Relaxed structures: Pnma Sb2S3(100) on P4/nmm LaSF(001)

3 cells of Sb2S3(100) on 8 of LaSF(001), with [010] along [110]; the film is strained by +1.8% and −0.8% in the plane and −0.1% along its normal. The learned potential PET-MAD placed the film on the substrate, for up to three pairs of terminations. DFT then relaxed up to 6 Å on each side of the interface, with the rest of the substrate held and the rest of the film rigid, and the same atoms of each slab alone.

The interface (48 F, 48 La, 120 S and 48 Sb atoms), relaxed in r2SCAN+rVV10:
264
Lattice="8.0772 8.0772 0 -8.0772 8.0772 0 0 0 56" pbc="T T F"
S -2.017 4.04 6.515
S 2.022 4.04 6.515
S -6.056 8.078 6.515
S -2.017 8.078 6.515
S 2.022 8.078 6.515
S 6.06 8.078 6.515
S -2.017 12.117 6.515
S 2.021 12.117 6.515
La 0.004 2.014 7.41
La -4.034 6.053 7.41
La 0.004 6.053 7.41
La 4.043 6.053 7.41
La -4.034 10.092 7.41
La 0.004 10.092 7.41
La 4.043 10.092 7.41
La 0.004 14.13 7.41
F -2.017 2.016 9.026
F -4.033 4.034 9.028
F 0.006 4.034 9.028
F -6.055 6.054 9.026
F -2.017 6.054 9.026
F 2.022 6.054 9.026
F -8.072 8.072 9.028
F -4.033 8.072 9.028
F 0.006 8.072 9.028
F 4.044 8.072 9.028
F -6.055 10.093 9.026
F -2.017 10.093 9.026
F 2.022 10.093 9.026
F -4.033 12.111 9.028
F 0.006 12.111 9.028
F -2.017 14.131 9.026
La -2.017 4.037 10.632
La 2.022 4.037 10.632
La -6.056 8.076 10.632
La -2.017 8.076 10.632
La 2.022 8.076 10.632
La 6.06 8.076 10.632
La -2.017 12.114 10.632
La 2.022 12.114 10.632
S 0 2.019 11.455
S -4.039 6.058 11.455
S 0 6.058 11.455
S 4.039 6.058 11.455
S -4.039 10.097 11.455
S 0 10.097 11.455
S 4.039 10.097 11.455
S 0 14.135 11.455
S -2.019 4.039 13.561
S 2.019 4.039 13.561
S -6.058 8.077 13.561
S -2.019 8.077 13.561
S 2.019 8.077 13.561
S 6.058 8.077 13.561
S -2.019 12.116 13.561
S 2.019 12.116 13.561
La 0 2.019 14.383
La -4.039 6.058 14.383
La 0 6.058 14.383
La 4.039 6.058 14.383
La -4.039 10.097 14.383
La 0 10.097 14.383
La 4.039 10.097 14.383
La 0 14.135 14.383
F 0 0 15.974
F -2.019 2.019 15.974
F 2.019 2.019 15.974
F -4.039 4.039 15.974
F 0 4.039 15.974
F 4.039 4.039 15.974
F -6.058 6.058 15.974
F -2.019 6.058 15.974
F 2.019 6.058 15.974
F 6.058 6.058 15.974
F -4.039 8.077 15.974
F 0 8.077 15.974
F 4.039 8.077 15.974
F -2.019 10.097 15.974
F 2.019 10.097 15.974
F 0 12.116 15.974
La -2.019 4.039 17.566
La 2.019 4.039 17.566
La -6.058 8.077 17.566
La -2.019 8.077 17.566
La 2.019 8.077 17.566
La 6.058 8.077 17.566
La -2.019 12.116 17.566
La 2.019 12.116 17.566
S 0 2.019 18.388
S -4.039 6.058 18.388
S 0 6.058 18.388
S 4.039 6.058 18.388
S -4.039 10.097 18.388
S 0 10.097 18.388
S 4.039 10.097 18.388
S 0 14.135 18.388
S -2.019 4.039 20.493
S 2.019 4.039 20.493
S -6.058 8.077 20.493
S -2.019 8.077 20.493
S 2.019 8.077 20.493
S 6.058 8.077 20.493
S -2.019 12.116 20.493
S 2.019 12.116 20.493
La 0.005 2.015 21.33
La 0.007 6.05 21.339
La -4.034 6.057 21.294
La 4.042 6.053 21.331
La -4.039 10.096 21.306
La 0.001 10.091 21.294
La 4.039 10.096 21.347
La -0.002 14.137 21.302
F -2.001 2 22.906
F 0.02 4.013 22.89
F -4.04 4.096 22.875
F 2.043 6.038 22.89
F -6.052 6.065 22.919
F -2.055 6.058 22.883
F -4.042 8.066 22.911
F 0 8.112 22.883
F 4.057 8.059 22.906
F -6.016 10.083 22.907
F -2.008 10.099 22.911
F 1.962 10.097 22.875
F -4.026 12.074 22.908
F -0.008 12.109 22.919
F -1.982 14.131 22.906
F 0.004 16.117 22.906
La 2.008 12.127 24.445
La -1.985 4.037 24.5
La 2.062 3.994 24.545
La 2.02 8.041 24.5
La 6.085 8.049 24.522
La -6.045 8.065 24.5
La -2.026 8.083 24.453
La -2.008 12.102 24.5
S -0.015 6.07 25.181
S 3.969 10.167 25.178
S 0.051 1.975 25.313
S 4.08 6.008 25.313
S -4.002 10.06 25.432
S 0.01 14.123 25.441
S -4.009 6.056 25.461
S 0.002 10.065 25.461
S -1.172 4.262 27.688
S 1.771 7.202 27.695
S 4.561 9.543 28.049
S 2.329 3.705 28.239
Sb -0.886 6.912 28.312
Sb -3.559 4.091 28.465
Sb 1.934 9.589 28.472
S -0.289 0.811 28.616
S 5.219 6.318 28.624
S -3.448 6.764 29.423
S -0.737 9.479 29.424
Sb 0.287 3.033 29.589
Sb 2.993 5.749 29.592
S 1.765 12.342 29.656
Sb 5.692 8.418 29.952
Sb -3.777 9.81 30.339
Sb -6.421 7.053 30.394
Sb -1.025 12.453 30.393
S -0.17 6.198 30.53
S -2.969 3.539 30.79
S 2.489 8.999 30.796
S -6.068 9.503 31.343
S -3.47 12.097 31.348
S -0.551 14.66 31.533
Sb -2.759 6.114 31.713
Sb -0.093 8.786 31.715
Sb 2.557 11.544 31.844
S -2.743 8.77 32.323
S -5.31 6.162 32.443
S -0.13 11.34 32.442
S 0.003 3.346 33.428
S 2.695 6.039 33.428
S 5.387 8.731 33.428
Sb -0.087 0.767 34.097
Sb 2.605 3.459 34.097
Sb 5.298 6.152 34.097
S -3.348 3.99 34.349
S -0.656 6.682 34.349
S 2.037 9.375 34.349
S -5.567 8.918 35.202
S -2.874 11.61 35.202
S -0.182 14.303 35.202
Sb -1.094 4.428 35.418
Sb 1.598 7.121 35.418
Sb 4.29 9.813 35.418
Sb -5.254 5.94 36.126
Sb -2.561 8.633 36.126
Sb 0.131 11.325 36.126
S -0.793 1.46 36.348
S 1.9 4.152 36.348
S 4.592 6.844 36.348
S -3.008 6.392 37.208
S -0.316 9.085 37.208
S 2.377 11.777 37.208
Sb -6.274 9.601 37.456
Sb -3.582 12.293 37.456
Sb -0.889 14.986 37.456
S -6.359 7.024 38.116
S -3.666 9.716 38.116
S -0.974 12.409 38.116
S -0.965 4.33 39.142
S 1.727 7.023 39.142
S 4.42 9.715 39.142
Sb -3.572 4.21 39.81
Sb -0.88 6.902 39.81
Sb 1.813 9.594 39.81
S -0.308 0.987 40.067
S 2.385 3.679 40.067
S 5.077 6.372 40.067
S -3.473 6.837 40.912
S -0.781 9.529 40.912
S 1.911 12.221 40.912
Sb 0.129 3.242 41.133
Sb 2.821 5.934 41.133
Sb 5.514 8.627 41.133
Sb -6.475 7.119 41.847
Sb -3.782 9.811 41.847
Sb -1.09 12.503 41.847
S -2.874 3.526 42.066
S -0.182 6.219 42.066
S 2.511 8.911 42.066
S -6.033 9.364 42.923
S -3.34 12.057 42.923
S -0.648 14.749 42.923
Sb -2.788 6.144 43.167
Sb -0.096 8.837 43.167
Sb 2.596 11.529 43.167
S -5.385 6.037 43.846
S -2.693 8.73 43.846
S 0 11.422 43.846
S -0.051 3.384 44.821
S 2.641 6.076 44.821
S 5.333 8.768 44.821
Sb -0.131 0.765 45.497
Sb 2.561 3.457 45.497
Sb 5.254 6.15 45.497
S -3.384 4.034 45.834
S -0.692 6.727 45.834
S 2.001 9.419 45.834
S -5.632 8.967 46.578
S -2.939 11.659 46.578
S -0.247 14.351 46.578
Sb -1.074 4.413 46.849
Sb 1.619 7.106 46.849
Sb 4.311 9.798 46.849
Sb -5.161 5.806 47.635
Sb -2.469 8.499 47.635
Sb 0.223 11.191 47.635
S -0.843 1.495 47.731
S 1.849 4.188 47.731
S 4.542 6.88 47.731
S -3.015 6.351 48.813
S -0.323 9.043 48.813
Sb -6.257 9.591 48.848
S 2.37 11.736 48.813
Sb -3.564 12.283 48.848
Sb -0.872 14.975 48.848
S -6.406 7.056 49.526
S -3.714 9.748 49.526
S -1.022 12.441 49.526

The strained slab of Pnma Sb2S3(100) alone (72 S and 48 Sb atoms), relaxed in r2SCAN+rVV10:
120
Lattice="8.0772 8.0772 0 -8.0772 8.0772 0 0 0 35.84" pbc="T T F"
S -0.955 4.289 7.022
S 1.736 6.981 7.022
S 4.428 9.675 7.023
Sb -3.496 4.137 7.708
Sb -0.804 6.829 7.708
Sb 1.887 9.52 7.709
S -0.256 0.894 7.762
S 2.437 3.587 7.762
S 5.129 6.279 7.762
S -3.469 6.803 8.813
S -0.778 9.495 8.814
S 1.916 12.187 8.815
Sb 0.271 3.061 8.919
Sb 2.963 5.753 8.919
Sb 5.654 8.445 8.919
Sb -6.423 7.067 9.701
Sb -3.732 9.759 9.701
Sb -1.04 12.451 9.7
S -2.874 3.513 9.976
S -0.182 6.204 9.976
S 2.51 8.897 9.977
S -6.028 9.362 10.727
S -3.335 12.054 10.726
S -0.642 14.747 10.726
Sb -2.769 6.095 11.059
Sb -0.078 8.786 11.059
Sb 2.616 11.479 11.061
S -5.386 6.025 11.718
S -2.695 8.718 11.719
S -0.002 11.409 11.717
S 0.057 3.287 12.713
S 2.749 5.979 12.713
S 5.442 8.672 12.713
Sb -0.033 0.708 13.382
Sb 2.659 3.4 13.382
Sb 5.352 6.092 13.382
S -3.294 3.93 13.634
S -0.602 6.623 13.634
S 2.091 9.315 13.634
S -5.512 8.858 14.487
S -2.82 11.551 14.487
S -0.128 14.243 14.487
Sb -1.04 4.369 14.703
Sb 1.652 7.061 14.703
Sb 4.345 9.754 14.703
Sb -5.199 5.881 15.411
Sb -2.507 8.573 15.411
Sb 0.185 11.266 15.411
S -0.738 1.4 15.633
S 1.954 4.092 15.633
S 4.646 6.785 15.633
S -2.954 6.333 16.493
S -0.261 9.025 16.493
S 2.431 11.717 16.493
Sb -6.22 9.541 16.741
Sb -3.527 12.234 16.741
Sb -0.835 14.926 16.741
S -6.304 6.964 17.401
S -3.612 9.657 17.401
S -0.919 12.349 17.401
S -0.911 4.271 18.427
S 1.782 6.963 18.427
S 4.474 9.656 18.427
Sb -3.518 4.15 19.095
Sb -0.825 6.842 19.095
Sb 1.867 9.535 19.095
S -0.253 0.927 19.352
S 2.439 3.62 19.352
S 5.131 6.312 19.352
S -3.419 6.777 20.198
S -0.727 9.47 20.198
S 1.966 12.162 20.198
Sb 0.183 3.182 20.418
Sb 2.876 5.875 20.418
Sb 5.568 8.567 20.418
Sb -6.42 7.059 21.133
Sb -3.728 9.752 21.133
Sb -1.036 12.444 21.133
S -2.82 3.467 21.351
S -0.127 6.159 21.351
S 2.565 8.852 21.351
S -5.978 9.305 22.209
S -3.286 11.997 22.209
S -0.594 14.69 22.209
Sb -2.734 6.085 22.452
Sb -0.042 8.777 22.452
Sb 2.651 11.47 22.452
S -5.331 5.978 23.131
S -2.638 8.67 23.131
S 0.054 11.363 23.131
S 0.003 3.324 24.106
S 2.695 6.017 24.106
S 5.387 8.709 24.106
Sb -0.077 0.705 24.782
Sb 2.616 3.398 24.782
Sb 5.308 6.09 24.782
S -3.33 3.975 25.119
S -0.637 6.667 25.119
S 2.055 9.36 25.119
S -5.578 8.907 25.863
S -2.885 11.6 25.863
S -0.193 14.292 25.863
Sb -1.02 4.354 26.134
Sb 1.673 7.046 26.134
Sb 4.365 9.739 26.134
Sb -5.107 5.747 26.92
Sb -2.415 8.439 26.92
Sb 0.278 11.132 26.92
S -0.789 1.436 27.016
S 1.903 4.128 27.016
S 4.596 6.821 27.016
S -2.961 6.291 28.098
S -0.268 8.984 28.098
Sb -6.202 9.531 28.134
S 2.424 11.676 28.098
Sb -3.51 12.224 28.134
Sb -0.818 14.916 28.134
S -6.352 6.996 28.811
S -3.66 9.689 28.811
S -0.967 12.381 28.811
